Relaxed surfaces of Sr2Pd3 (P63/mmc)

Miller indices refer to the conventional cell with roughly a = 5.5 Å, c = 8.8 Å. A slab's termination, or an adsorbate's site, needn't be the most stable one. Unless it was free, the lattice is the bulk crystal's, which may come from another functional.

A (0001) slab (6 Pd and 4 Sr atoms), relaxed in RPBE:
10
Lattice="5.6196 0 0 -2.8098 4.8667 0 0 0 23.4299" pbc="T T F"
Sr 2.81 1.622 7.677
Pd 0 1.621 9.377
Pd -1.406 4.056 9.377
Pd 1.406 4.056 9.377
Sr 2.81 1.622 11.124
Sr 0 3.244 12.306
Pd 1.404 0.811 14.053
Pd 4.215 0.811 14.053
Pd 2.81 3.245 14.053
Sr 0 3.244 15.753

A (0001) slab with N added as an adsorbate (1 N, 6 Pd and 4 Sr atoms), relaxed in RPBE with the first 6 atoms held:
11
Lattice="5.6196 0 0 -2.8098 4.8667 0 0 0 23.4299" pbc="T T F"
Sr 2.81 1.622 6.427
Pd 0 1.621 8.127
Pd -1.406 4.056 8.127
Pd 1.406 4.056 8.127
Sr 2.81 1.622 9.874
Sr 0 3.244 11.056
Pd 1.453 0.828 12.923
Pd 4.167 0.828 12.923
Pd 2.81 3.18 12.928
N 2.81 4.861 14.051
Sr 0 3.222 14.579
